Relaxed point defects in Mg2Al3InTe4Se4 (P2)

Each is one defect in a periodic cell, named by the atoms that it adds and removes. Nearby atoms may have rearranged, and its site needn't be the most stable one. Unless it was free, the lattice is the bulk crystal's, which may come from another functional.

One Se vacancy (Al12In4Mg8Se15Te16, charge +2), relaxed in r2SCAN+rVV10:
55
Lattice="0.1186 0 12.1702 0.0593 11.407 6.0851 -11.7978 0 5.8626" pbc="T T T"
Al -2.926 0.166 2.992
Te -1.307 1.758 4.33
Mg -5.88 0.038 5.954
In -2.966 3.202 5.993
Mg 0.047 0.06 6.082
Al -0.495 6.43 6.533
Se -7.05 4.523 7.304
Te -4.356 7.6 7.35
Se -1.353 4.565 7.627
Te -4.497 1.695 7.72
Te -10.397 1.795 7.669
Se -1.449 10.158 7.725
Mg -8.241 6.431 8.387
Al -8.815 0.153 8.951
Al -5.828 8.976 9.036
Al -2.888 0.118 9.055
Mg -3.01 5.943 9.146
Te -7.111 1.744 10.231
Te -1.282 1.702 10.38
Se -4.257 10.135 10.429
Se -4.566 4.53 10.611
Te -7.384 7.612 10.688
Te -1.446 7.605 10.754
Al -5.784 6.011 12.036
In -2.85 3.192 12.089
Al 0.069 5.973 12.13
In -8.257 2.79 12.445
Te -10.236 7.646 13.311
Te -4.259 7.633 13.398
Se -1.194 4.551 13.592
Se -7.065 4.708 13.623
Se -7.371 10.131 13.67
Te -10.382 1.733 13.764
Te -4.432 1.693 13.794
Se -1.396 10.123 13.798
Mg -2.859 5.876 15.037
Al -11.705 9.011 15.041
Al -8.773 0.095 15.102
Mg -8.834 5.961 15.082
Al -5.8 8.93 15.06
Te -7.143 1.704 16.354
Se -10.117 10.155 16.44
Se -4.229 10.087 16.473
Se -4.425 4.544 16.585
Se -10.404 4.569 16.561
Te -7.3 7.598 16.733
Te -1.468 7.588 16.75
In -8.725 3.214 18.047
Al -5.686 5.98 18.012
Mg -11.672 0.122 18.065
Mg -5.703 11.386 18.114
Te -10.229 7.629 19.366
Se -7.298 10.117 19.781
Al -11.638 8.972 21.096
Se -10.107 10.104 22.553

One Se vacancy (Al12In4Mg8Se15Te16, charge -2), loosely relaxed in r2SCAN+rVV10:
55
Lattice="0.1186 0 12.1702 0.0593 11.407 6.0851 -11.7978 0 5.8626" pbc="T T T"
Al -2.951 0.128 3.003
Te -1.36 1.753 4.297
Mg -5.88 0.089 6.001
In -2.89 3.274 6.04
Se -1.175 4.714 7.321
Te -4.363 7.585 7.417
Se -7.333 4.715 7.538
Te -10.345 1.694 7.674
Te -4.497 1.792 7.748
Se -1.454 10.134 7.749
Al -8.726 0.06 8.99
Al -2.859 0.187 9.03
Mg -2.78 5.884 9.001
Al -5.906 8.863 9.1
Mg -9.339 5.684 9.531
Te -7.101 1.454 10.373
Te -1.233 1.756 10.389
Se -4.319 10.126 10.45
Se -4.462 4.617 10.608
Te -7.412 7.494 10.712
Te -1.43 7.562 10.788
In -8.706 3.613 11.474
Al -11.554 5.997 11.456
Mg -11.636 0.212 11.94
In -2.858 3.213 12.118
Al -5.806 5.974 12.119
Te -10.246 7.557 13.328
Te -4.225 7.612 13.427
Te -10.154 1.918 13.501
Se -7.046 4.538 13.538
Se -7.334 10.057 13.625
Se -1.236 4.608 13.656
Se -1.372 10.247 13.701
Te -4.437 1.657 13.791
Al -8.777 0.257 14.959
Mg -8.715 5.91 14.967
Al -11.688 8.888 14.997
Al -5.771 8.917 15.068
Mg -2.821 6.032 15.23
Al 0.076 8.986 15.173
Te -7.144 1.747 16.405
Se -10.178 10.12 16.418
Se -4.17 10.101 16.438
Se -10.347 4.611 16.614
Se -4.472 4.641 16.729
Te -7.31 7.607 16.738
Te -1.46 7.804 16.89
Mg -11.669 0.075 18.05
In -8.684 3.265 18.143
Al -11.672 5.997 18.075
Al -5.83 5.996 18.212
Mg -5.711 11.263 18.178
Te -10.135 7.462 19.601
Se -7.293 10.094 19.851
Se -10.132 10.227 22.403

One Se vacancy (Al12In4Mg8Se15Te16, charge +1, atomic moments summing to 0.5 μB), relaxed in r2SCAN+rVV10:
55
Lattice="0.1186 0 12.1702 0.0593 11.407 6.0851 -11.7978 0 5.8626" pbc="T T T"
Al -2.899 0.167 2.99
Te -1.278 1.763 4.315
Mg -5.892 0.038 5.97
In -2.962 3.169 5.978
Al -0.484 6.405 6.52
Se -7.065 4.561 7.301
Te -4.36 7.599 7.358
Te -10.417 1.762 7.637
Se -1.366 4.555 7.615
Te -4.525 1.724 7.725
Se -1.452 10.149 7.709
Mg -8.184 6.548 8.328
Al -8.793 0.16 8.944
Al -2.905 0.14 9.044
Al -5.828 8.998 9.043
Mg -3.025 5.923 9.139
Te -7.203 1.777 10.198
Te -1.298 1.731 10.366
Se -4.25 10.159 10.431
Se -4.585 4.544 10.626
Te -7.372 7.634 10.687
Te -1.457 7.596 10.729
Mg -5.859 0.016 11.946
Mg -11.694 0.088 11.955
In -2.881 3.182 12.09
Al -5.794 6.033 12.065
Al 0.052 5.972 12.123
Mg 0.105 0.122 12.166
In -7.781 2.4 12.904
Te -10.232 7.622 13.299
Te -4.226 7.671 13.374
Se -1.216 4.554 13.583
Te -10.396 1.763 13.74
Se -7.047 4.81 13.657
Se -7.38 10.096 13.653
Te -4.428 1.642 13.776
Se -1.402 10.152 13.784
Mg -2.889 5.88 15.018
Al -5.784 8.936 15.045
Al -11.705 8.995 15.015
Al -8.864 0.11 15.072
Mg -8.816 5.968 15.079
Al 0.123 8.983 15.232
Te -7.187 1.678 16.368
Se -10.13 10.146 16.405
Se -4.23 10.104 16.473
Se -4.424 4.537 16.584
Se -10.399 4.585 16.569
Te -7.295 7.628 16.74
Te -1.484 7.567 16.749
Al -5.687 5.986 17.997
In -8.735 3.218 18.066
Te -10.268 7.635 19.366
Se -7.313 10.11 19.799
Se -10.131 10.072 22.56

One Te vacancy (Al12In4Mg8Se16Te15, charge +2), loosely relaxed in r2SCAN+rVV10:
55
Lattice="0.1186 0 12.1702 0.0593 11.407 6.0851 -11.7978 0 5.8626" pbc="T T T"
Al -2.983 0.237 3.064
Te -1.246 1.818 4.215
In -2.85 3.261 5.97
Mg -5.826 0.037 6.118
Mg -0.022 0.211 6.118
Te -4.295 7.663 7.385
Se -7.179 4.622 7.47
Se -1.247 4.642 7.519
Te -4.445 1.81 7.728
Se -1.533 10.16 7.854
Al -2.866 0.195 9.028
Mg -8.828 6.026 8.987
Al -5.833 8.986 9.045
Mg -2.904 5.93 9.067
Al 0.04 8.884 9.129
Te -7.193 1.755 10.284
Te -1.236 1.674 10.467
Se -10.419 4.622 10.474
Se -4.301 10.182 10.487
Se -4.502 4.56 10.605
Te -7.33 7.626 10.693
Te -1.47 7.582 10.789
Al -11.732 6.037 11.93
In -8.791 3.272 12.026
Mg -5.731 0.102 12.112
In -2.845 3.211 12.144
Al -5.783 5.999 12.055
Al 0.092 6.005 12.154
Te -10.212 7.694 13.282
Te -4.191 7.581 13.419
Se -7.121 4.622 13.522
Se -1.135 4.557 13.623
Te -10.376 1.804 13.739
Se -1.432 10.158 13.738
Se -7.313 10.016 13.768
Te -4.473 1.809 13.896
Al -8.811 0.144 14.994
Mg -8.746 6.052 14.952
Mg -2.801 5.906 15.135
Al -5.661 8.844 15.133
Al -8.383 11.103 15.552
Te -7.229 1.59 16.529
Se -10.415 4.632 16.467
Se -10.302 10.172 16.455
Se -4.19 10.183 16.508
Se -4.451 4.632 16.705
Te -7.261 7.597 16.765
Te -1.34 7.669 16.809
In -8.489 3.613 17.776
Mg -0.477 10.707 17.767
Al -5.69 6.053 18.2
Te -10.083 7.583 19.311
Se -7.261 10.172 19.77
Al -11.623 8.902 20.91
Se -10.111 10.059 22.393

One Te vacancy (Al12In4Mg8Se16Te15, charge -2), relaxed in r2SCAN+rVV10:
55
Lattice="0.1186 0 12.1702 0.0593 11.407 6.0851 -11.7978 0 5.8626" pbc="T T T"
Al -2.944 0.163 2.917
Te -1.245 1.717 4.218
Mg -5.917 0.156 5.97
In -2.812 3.211 5.989
Mg -11.195 0.195 6.384
In -9.507 3.043 6.493
Te -4.294 7.619 7.349
Se -7.167 4.56 7.384
Se -1.21 4.611 7.519
Se -1.382 10.223 7.682
Te -4.34 1.724 7.768
Mg -8.714 5.918 8.874
Al -5.822 8.976 8.983
Mg -2.879 5.923 9.052
Al -2.741 0.168 9.175
Al 0.033 8.924 9.153
Te -7.512 1.602 10
Se -10.421 4.652 10.436
Se -4.307 10.212 10.406
Se -4.472 4.549 10.594
Te -7.329 7.608 10.631
Te -1.094 1.609 10.651
Te -1.526 7.629 10.781
Mg -11.693 0.03 11.912
Mg -5.957 0.158 11.885
In -8.783 3.18 11.872
Al -11.706 6.034 11.929
Al -5.791 5.99 12.02
In -2.799 3.205 12.128
Al 0.115 6.036 12.081
Te -10.196 7.627 13.341
Se -7.163 4.585 13.414
Te -4.235 7.56 13.451
Se -1.162 4.628 13.605
Te -10.328 1.726 13.672
Se -7.24 10.093 13.657
Te -4.498 1.731 13.778
Se -1.355 10.15 13.839
Al -9.204 11.401 14.573
Al -8.688 0.213 15.104
Mg -8.765 5.911 15.05
Al -5.738 8.945 15.088
Mg -2.766 5.938 15.161
Se -10.173 10.025 16.418
Se -10.427 4.665 16.51
Se -4.22 10.181 16.526
Te -7.393 1.837 16.636
Se -4.371 4.595 16.703
Te -7.242 7.565 16.723
Te -1.353 7.629 16.867
Al -5.751 5.959 18.18
Te -10.136 7.601 19.422
Se -7.256 10.205 19.763
Al -11.585 8.964 21.112
Se -10.068 10.199 22.506

One Te vacancy (Al12In4Mg8Se16Te15, charge +1, atomic moments summing to 0.5 μB), relaxed in r2SCAN+rVV10:
55
Lattice="0.1186 0 12.1702 0.0593 11.407 6.0851 -11.7978 0 5.8626" pbc="T T T"
Al -2.971 0.232 3.051
Te -1.24 1.823 4.208
Mg -5.891 0.133 5.995
In -2.85 3.287 5.952
Mg 0.001 0.21 6.1
Te -4.305 7.652 7.35
Se -7.181 4.602 7.438
Se -1.238 4.655 7.501
Te -4.439 1.803 7.688
Se -1.491 10.171 7.852
Mg -8.743 5.993 8.946
Al -2.861 0.208 9.002
Al -5.816 8.986 9.023
Mg -2.89 5.96 9.052
Al 0.07 8.871 9.122
Te -7.171 1.77 10.27
Te -1.241 1.671 10.466
Se -10.39 4.639 10.463
Se -4.302 10.196 10.474
Se -4.478 4.577 10.601
Te -7.327 7.65 10.682
Te -1.466 7.611 10.788
Al -11.69 6.045 11.934
In -8.786 3.273 12.025
Al -5.783 6.014 12.036
Mg -5.738 0.087 12.097
Al 0.106 5.987 12.107
In -2.846 3.214 12.154
Te -10.153 7.639 13.332
Te -4.188 7.596 13.402
Se -7.102 4.624 13.501
Se -1.157 4.591 13.618
Te -10.355 1.784 13.726
Se -7.299 10.067 13.726
Se -1.399 10.164 13.744
Te -4.479 1.791 13.89
Al -8.743 0.194 15.052
Mg -8.738 5.93 15.065
Mg -2.796 5.951 15.138
Al -5.676 8.864 15.099
Al -8.389 11.152 15.493
Se -10.271 10.18 16.437
Te -7.303 1.766 16.546
Se -10.409 4.589 16.525
Se -4.191 10.192 16.477
Se -4.43 4.662 16.684
Te -7.258 7.615 16.738
Te -1.301 7.693 16.818
Mg -0.493 10.674 17.731
Al -5.751 6.018 18.194
In -9.003 3.181 18.333
Te -10.072 7.556 19.31
Se -7.261 10.185 19.78
Al -11.57 8.908 20.904
Se -10.09 10.08 22.398

One Te vacancy (Al12In4Mg8Se16Te15, charge -1, atomic moments summing to 0.5 μB), relaxed in r2SCAN+rVV10:
55
Lattice="0.1186 0 12.1702 0.0593 11.407 6.0851 -11.7978 0 5.8626" pbc="T T T"
Al -2.917 0.161 2.912
Te -1.251 1.73 4.226
Mg -5.846 0.118 5.944
In -2.831 3.221 5.986
Mg -11.289 0.288 6.273
In -9.284 2.84 6.307
Te -4.354 7.549 7.338
Se -7.287 4.505 7.369
Se -1.221 4.602 7.521
Se -1.324 10.246 7.669
Te -4.367 1.729 7.754
Al -9.111 0.126 8.591
Mg -8.763 5.942 8.892
Al -5.832 8.947 8.976
Mg -2.878 5.922 9.057
Al 0.072 8.919 9.134
Al -2.783 0.168 9.169
Te -7.421 1.685 10.05
Se -10.436 4.641 10.438
Se -4.27 10.165 10.37
Te -1.137 1.655 10.602
Se -4.478 4.568 10.606
Te -7.349 7.606 10.638
Te -1.467 7.606 10.777
Mg -11.717 0.055 11.926
Mg -5.931 0.146 11.924
In -8.799 3.207 11.903
Al -11.722 6.028 11.931
Al -5.805 6 12.03
In -2.81 3.229 12.138
Se -7.151 4.573 13.434
Te -10.172 7.568 13.367
Te -4.266 7.595 13.447
Se -7.294 10.138 13.621
Te -10.334 1.731 13.689
Se -1.186 4.632 13.65
Te -4.475 1.722 13.782
Se -1.363 10.161 13.853
Al -8.687 0.193 15.074
Mg -8.769 5.837 15.084
Al -5.795 8.955 15.081
Mg -2.809 5.973 15.18
Se -10.163 10.127 16.361
Te -7.251 1.817 16.512
Se -4.257 10.168 16.513
Se -10.377 4.579 16.659
Se -4.411 4.586 16.696
Te -7.298 7.562 16.717
Te -1.364 7.643 16.891
Al -11.673 6.021 18.023
Al -5.824 5.919 18.154
Te -10.145 7.652 19.436
Se -7.261 10.179 19.752
Al -11.603 8.991 21.146
Se -10.052 10.224 22.541

One Mg vacancy (Al12In4Mg7Se16Te16, charge -2), relaxed in r2SCAN+rVV10:
55
Lattice="0.1186 0 12.1702 0.0593 11.407 6.0851 -11.7978 0 5.8626" pbc="T T T"
Al -2.912 0.104 2.969
Te -1.333 1.749 4.315
Mg -5.909 0.097 5.971
In -2.892 3.222 6.041
Mg 0.059 0.089 6.083
Se -7.19 4.602 7.418
Te -4.305 7.618 7.37
Te -10.507 1.536 7.478
Se -1.25 4.619 7.54
Te -4.463 1.72 7.744
Se -1.434 10.224 7.701
Al -8.883 0.192 8.923
Mg -8.812 5.945 8.946
Al -5.839 8.954 9.015
Al -2.798 0.191 9.108
Mg -2.87 5.946 9.089
Al 0.024 9.028 9.106
Te -7.217 1.721 10.286
Se -4.318 10.157 10.447
Se -10.429 4.616 10.494
Te -1.176 1.535 10.554
Se -4.488 4.599 10.614
Te -7.369 7.614 10.661
Te -1.416 7.597 10.778
Al -11.737 6.037 11.949
In -2.782 3.134 12.033
In -8.785 3.221 11.993
Al -5.808 6.012 12.045
Mg -5.772 0.098 12.061
Al 0.118 5.993 12.171
Te -10.218 7.624 13.366
Se -7.143 4.625 13.496
Te -4.268 7.599 13.457
Se -1.213 4.586 13.597
Te -10.345 1.745 13.715
Se -7.335 10.156 13.71
Te -4.407 1.751 13.837
Se -1.397 10.138 13.786
Al -8.766 0.106 15.065
Mg -8.778 5.945 15.054
Mg -2.782 5.945 15.148
Al -5.78 8.962 15.101
Te -7.145 1.753 16.363
Se -10.16 10.137 16.418
Se -4.227 10.157 16.494
Se -10.345 4.587 16.609
Se -4.416 4.624 16.707
Te -7.29 7.599 16.746
Te -1.342 7.621 16.84
In -8.776 3.132 18.172
Al -5.747 6.014 18.158
Te -10.142 7.597 19.422
Se -7.243 10.158 19.756
Al -11.584 9.023 21.098
Se -10.126 10.222 22.498

One Mg vacancy (Al12In4Mg7Se16Te16, charge -1, atomic moments summing to 0.6 μB), relaxed in r2SCAN+rVV10:
55
Lattice="0.1186 0 12.1702 0.0593 11.407 6.0851 -11.7978 0 5.8626" pbc="T T T"
Al -2.911 0.101 2.96
Te -1.311 1.737 4.298
Mg -5.881 0.094 5.984
In -2.874 3.24 6.029
Mg 0.059 0.072 6.084
Te -10.536 1.523 7.442
Se -7.182 4.601 7.435
Te -4.308 7.619 7.36
Se -1.243 4.614 7.547
Se -1.431 10.224 7.687
Te -4.433 1.73 7.757
Al -8.881 0.159 8.93
Mg -8.808 5.959 8.956
Al -5.838 8.95 9.015
Al -2.798 0.16 9.101
Mg -2.872 5.962 9.078
Al 0.019 9.005 9.09
Te -7.247 1.73 10.275
Se -4.311 10.16 10.44
Se -10.435 4.612 10.488
Te -1.148 1.526 10.587
Se -4.496 4.6 10.597
Te -7.369 7.617 10.67
Te -1.43 7.606 10.783
Al -11.737 6.04 11.949
Mg -5.797 0.095 12.047
In -8.802 3.241 12.007
In -2.792 3.19 12.031
Al -5.808 6.015 12.048
Al 0.119 6.014 12.171
Te -10.205 7.618 13.357
Se -7.138 4.617 13.499
Te -4.26 7.603 13.451
Se -1.2 4.59 13.597
Te -10.366 1.735 13.731
Se -7.333 10.157 13.701
Te -4.406 1.748 13.816
Se -1.388 10.123 13.795
Al -8.768 0.098 15.071
Mg -8.772 5.948 15.053
Al -5.78 8.954 15.101
Mg -2.789 5.946 15.15
Te -7.154 1.743 16.388
Se -10.172 10.124 16.407
Se -4.227 10.158 16.5
Se -10.359 4.589 16.606
Se -4.419 4.614 16.706
Te -7.297 7.603 16.752
Te -1.354 7.615 16.846
In -8.766 3.189 18.172
Al -5.749 6.015 18.155
Te -10.13 7.607 19.422
Se -7.249 10.159 19.761
Al -11.579 9.006 21.114
Se -10.127 10.223 22.518

One Al vacancy (Al11In4Mg8Se16Te16, charge -3), relaxed in r2SCAN+rVV10:
55
Lattice="0.1186 0 12.1702 0.0593 11.407 6.0851 -11.7978 0 5.8626" pbc="T T T"
Al -2.907 0.166 2.97
Te -1.297 1.751 4.306
Mg -11.742 0.152 5.943
Mg -5.943 0.016 6.011
In -2.907 3.171 6.031
Se -7.247 4.592 7.346
Te -4.345 7.57 7.373
Se -1.268 4.607 7.518
Te -10.275 1.574 7.671
Se -1.5 10.13 7.695
Te -4.519 1.749 7.756
Mg -8.805 5.894 8.96
Al -5.828 8.957 9.023
Al -2.903 0.165 9.087
Mg -2.9 5.901 9.071
Al 0.081 9.022 9.211
Te -7.331 1.567 10.243
Te -1.265 1.734 10.4
Se -4.284 10.178 10.422
Se -10.362 4.59 10.572
Se -4.519 4.585 10.624
Te -7.342 7.591 10.66
Te -1.482 7.568 10.749
Mg -11.666 0.017 11.909
Mg -5.865 0.15 11.976
In -8.593 3.135 11.982
Al -11.686 6.01 11.975
In -2.843 3.219 12.114
Al -5.789 6.023 12.092
Al 0.1 6.026 12.134
Te -10.221 7.666 13.352
Te -4.209 7.567 13.476
Se -1.17 4.589 13.603
Se -7.116 4.672 13.561
Te -10.335 1.75 13.708
Se -7.269 10.183 13.727
Te -4.424 1.732 13.823
Se -1.407 10.177 13.806
Al -8.745 0.171 15.044
Mg -8.744 6.046 15.043
Al -5.771 9.022 15.014
Mg -2.792 5.901 15.157
Al 0.137 8.956 15.206
Te -7.156 1.748 16.383
Se -10.222 10.185 16.362
Se -10.374 4.673 16.527
Se -4.19 10.13 16.532
Se -4.423 4.606 16.71
Te -7.267 7.667 16.735
Te -1.347 7.568 16.855
In -8.895 3.139 18.105
Al -5.803 6.012 18.115
Te -10.146 7.592 19.432
Se -7.248 10.156 19.79
Se -10.122 10.158 22.47

One Al vacancy (Al11In4Mg8Se16Te16, charge -2, atomic moments summing to 0.6 μB), relaxed in r2SCAN+rVV10:
55
Lattice="0.1186 0 12.1702 0.0593 11.407 6.0851 -11.7978 0 5.8626" pbc="T T T"
Al -2.954 0.157 2.938
Te -1.351 1.729 4.3
Mg -11.669 0.106 6.021
In -2.906 3.222 6.027
Se -7.2 4.618 7.398
Te -4.34 7.574 7.367
Se -1.253 4.606 7.523
Se -1.492 10.126 7.699
Te -10.309 1.718 7.837
Te -4.457 1.73 7.756
Mg -8.802 5.942 8.96
Al -5.843 8.946 9.009
Al -2.856 0.155 9.117
Mg -2.903 5.898 9.061
Al 0.07 8.998 9.229
Te -7.301 1.728 10.092
Se -4.289 10.155 10.4
Te -1.215 1.703 10.473
Se -10.405 4.62 10.522
Se -4.524 4.571 10.608
Te -7.354 7.609 10.674
Te -1.49 7.539 10.762
Mg -5.937 0.109 11.898
In -8.679 3.176 11.935
Al -11.692 6.026 11.976
In -2.847 3.22 12.113
Al -5.799 6.013 12.074
Mg -5.836 11.404 12.107
Al 0.109 6.014 12.15
Te -10.221 7.654 13.376
Se -7.135 4.628 13.514
Te -4.2 7.535 13.463
Se -1.166 4.571 13.615
Te -10.337 1.737 13.667
Se -7.258 10.202 13.742
Te -4.478 1.709 13.759
Se -1.401 10.154 13.826
Al -8.744 0.182 15.044
Mg -8.745 5.994 15.044
Al -5.758 8.998 14.994
Mg -2.786 5.897 15.166
Se -10.229 10.203 16.342
Te -7.16 1.742 16.427
Se -4.2 10.127 16.528
Se -10.352 4.627 16.577
Se -4.44 4.607 16.7
Te -7.267 7.652 16.709
Te -1.354 7.576 16.861
Mg -11.652 11.401 17.98
Al -5.798 6.025 18.113
In -8.814 3.175 18.165
Te -10.136 7.607 19.419
Se -7.266 10.164 19.775
Al -11.646 8.946 21.082
Se -10.101 10.163 22.484

One In vacancy (Al12In3Mg8Se16Te16, charge -3), relaxed in r2SCAN+rVV10:
55
Lattice="0.1186 0 12.1702 0.0593 11.407 6.0851 -11.7978 0 5.8626" pbc="T T T"
Al -2.936 0.174 2.984
Te -1.273 1.765 4.258
Mg -6.043 0.188 5.88
Mg -11.63 0.186 5.953
In -2.898 3.204 5.995
Se -7.142 4.501 7.385
Te -4.283 7.637 7.356
Te -10.164 1.842 7.487
Se -1.259 4.603 7.516
Te -4.476 1.71 7.711
Se -1.446 10.195 7.69
Mg -8.688 5.834 8.817
Al -8.911 0.192 8.893
Al -5.81 8.943 9.019
Al -2.875 0.153 9.071
Mg -2.879 5.951 9.068
Al 0.057 8.945 9.118
Te -7.214 1.671 10.326
Te -1.274 1.713 10.429
Se -4.311 10.197 10.447
Se -10.386 4.636 10.491
Se -4.496 4.602 10.624
Te -7.368 7.593 10.632
Te -1.467 7.635 10.776
Mg -11.728 0.057 11.901
Al -11.714 6.012 11.948
In -8.776 3.214 12
Mg -5.825 0.057 12.101
In -2.856 3.203 12.145
Al -5.838 6.013 12.054
Te -10.185 7.592 13.37
Se -7.168 4.637 13.51
Te -4.28 7.6 13.458
Se -1.228 4.638 13.594
Te -10.338 1.671 13.674
Se -7.316 10.154 13.721
Se -1.402 10.142 13.793
Te -4.482 1.764 13.882
Al -8.643 0.193 15.109
Al -5.809 8.932 15.118
Mg -8.863 5.834 15.185
Mg -2.818 5.941 15.155
Se -10.161 10.092 16.394
Te -7.388 1.843 16.513
Se -4.233 10.143 16.516
Se -10.409 4.499 16.617
Se -4.407 4.636 16.714
Te -7.263 7.541 16.753
Te -1.356 7.601 16.853
Al -11.649 5.938 17.905
Al -5.781 5.938 18.267
Te -10.167 7.541 19.422
Se -7.272 10.094 19.78
Al -11.625 8.931 21.055
Se -10.118 10.153 22.452

One In vacancy (Al12In3Mg8Se16Te16, charge -2, atomic moments summing to 0.6 μB), relaxed in r2SCAN+rVV10:
55
Lattice="0.1186 0 12.1702 0.0593 11.407 6.0851 -11.7978 0 5.8626" pbc="T T T"
Al -2.936 0.179 2.986
Te -1.248 1.75 4.246
Mg -5.961 0.143 5.94
In -2.864 3.237 5.977
Te -9.967 1.807 7.226
Se -7.118 4.513 7.412
Te -4.299 7.656 7.365
Se -1.245 4.611 7.52
Te -4.445 1.735 7.698
Se -1.447 10.205 7.69
Mg -8.687 5.856 8.814
Al -8.816 0.169 8.858
Al -5.823 8.941 9.043
Al -2.875 0.156 9.07
Mg -2.879 5.966 9.07
Al 0.069 8.941 9.095
Te -7.208 1.692 10.309
Te -1.309 1.737 10.444
Se -4.308 10.204 10.449
Se -10.383 4.622 10.472
Se -4.51 4.61 10.62
Te -7.378 7.59 10.649
Te -1.453 7.653 10.773
Mg -11.721 0.052 11.917
Al -11.705 6.009 11.935
In -8.776 3.225 12.002
Mg -5.833 0.051 12.082
Al -5.846 6.008 12.069
In -2.891 3.238 12.163
Te -10.173 7.593 13.352
Se -7.171 4.624 13.531
Te -4.266 7.589 13.45
Se -1.216 4.624 13.601
Te -10.346 1.691 13.691
Se -7.274 10.106 13.712
Se -1.41 10.145 13.788
Te -4.505 1.746 13.892
Al -8.737 0.169 15.142
Al -5.775 8.898 15.136
Mg -8.866 5.858 15.187
Mg -2.819 5.931 15.155
Al 0.141 8.899 15.173
Se -10.159 10.161 16.333
Se -4.226 10.147 16.52
Se -10.432 4.511 16.589
Se -4.419 4.622 16.708
Te -7.583 1.806 16.773
Te -7.266 7.555 16.773
Te -1.367 7.588 16.858
Al -11.655 5.943 17.905
Mg -11.59 0.144 18.063
Al -5.776 5.944 18.267
Te -10.167 7.555 19.399
Se -7.275 10.16 19.838
Se -10.159 10.107 22.461

One interstitial Se atom (Al12In4Mg8Se17Te16, charge -2), loosely relaxed in r2SCAN+rVV10:
57
Lattice="0.1186 0 12.1702 0.0593 11.407 6.0851 -11.7978 0 5.8626" pbc="T T T"
Al -3.063 0.31 2.713
Te -1.374 1.724 4.274
Mg -5.842 0.061 5.926
Mg 0.047 0.071 5.992
In -2.853 3.253 6.007
Te -4.249 7.713 7.382
Se -7.154 4.663 7.488
Se -1.232 4.676 7.507
Te -10.465 1.608 7.645
Te -4.483 1.753 7.657
Se -1.016 10.044 8.211
Al -8.761 0.121 8.983
Al -2.866 0.196 9.026
Mg -8.785 5.995 8.997
Al -5.807 9.042 8.995
Mg -2.842 5.984 9.09
Te -1.219 1.964 10.142
Te -7.11 1.717 10.273
Se -4.24 10.241 10.342
Se -10.456 4.649 10.446
Se -4.455 4.573 10.53
Te -7.323 7.679 10.632
Te -1.316 7.496 10.873
In -8.781 3.214 11.869
Al -5.777 5.98 11.919
Al -11.715 6.077 11.943
Mg -0.277 0.012 12.159
In -2.937 2.971 12.177
Mg -5.503 0.332 12.251
Se -2.929 0.009 12.508
Se -7.197 4.661 13.343
Te -10.064 7.495 13.407
Te -4.253 7.53 13.365
Te -10.34 1.754 13.627
Se -7.423 10.132 13.554
Se -1.195 4.476 13.67
Se -1.394 10.156 13.751
Te -4.733 2.357 14.234
Al -5.869 8.877 14.898
Al -8.778 0.178 15.031
Mg -8.705 5.796 15.097
Mg -2.789 5.911 15.131
Al 0.145 8.971 15.183
Al -11.354 8.777 15.291
Se -4.423 10.162 16.227
Te -7.235 1.739 16.465
Se -9.87 10.121 16.647
Se -10.318 4.53 16.691
Te -7.267 7.552 16.7
Se -4.4 4.736 16.809
Te -1.377 7.66 16.854
Al -11.672 5.887 18.154
Al -5.71 6.111 18.235
In -8.724 3.195 18.275
Te -10.114 7.589 19.444
Se -7.197 10.281 19.747
Se -10.19 10.227 22.48

One interstitial Se atom (Al12In4Mg8Se17Te16, charge -1, atomic moments summing to 0.6 μB), loosely relaxed in r2SCAN+rVV10:
57
Lattice="0.1186 0 12.1702 0.0593 11.407 6.0851 -11.7978 0 5.8626" pbc="T T T"
Te -1.36 1.691 4.261
Mg -5.861 0.078 5.944
In -2.871 3.241 5.982
Te -4.292 7.701 7.321
Se -7.151 4.639 7.452
Se -1.24 4.645 7.495
Te -10.443 1.651 7.627
Te -4.481 1.764 7.665
Se -0.961 9.906 8.109
Al -8.759 0.152 8.965
Al -2.893 0.175 9.008
Mg -8.782 5.964 8.979
Mg -2.792 6.079 9.018
Al -5.834 9.016 8.962
Al -2.755 11.328 9.035
Te -7.136 1.772 10.246
Te -1.323 1.866 10.306
Se -10.453 4.627 10.448
Se -4.479 4.724 10.426
Se -4.288 10.12 10.441
Te -7.366 7.691 10.615
Te -1.283 7.536 10.865
Mg -11.709 0.095 11.902
In -8.781 3.227 11.914
Al -11.704 6.053 11.944
Al -5.793 6.056 11.916
In -2.967 3.308 12.075
Mg -0.238 0.049 12.221
Mg -5.688 0.273 12.172
Se -7.139 4.663 13.353
Te -10.019 7.464 13.383
Te -4.24 7.56 13.376
Se -7.409 10.14 13.575
Te -10.36 1.796 13.687
Se -1.192 4.536 13.661
Se -1.378 10.168 13.764
Te -4.711 2.343 13.98
Al -5.851 8.893 14.927
Al -8.792 0.191 15.058
Mg -8.677 5.785 15.097
Mg -2.78 5.96 15.145
Al -11.268 8.734 15.286
Se -4.394 10.174 16.271
Te -7.174 1.752 16.411
Se -9.865 10.154 16.63
Se -10.331 4.54 16.668
Se -4.407 4.675 16.723
Te -7.27 7.559 16.7
Te -1.355 7.667 16.874
Al -11.635 5.929 18.148
In -8.704 3.196 18.203
Al -5.716 6.059 18.175
Se -3.168 11.327 18.946
Te -10.097 7.612 19.456
Se -7.261 10.263 19.759
Al -11.636 8.986 21.07
Se -10.194 10.249 22.521
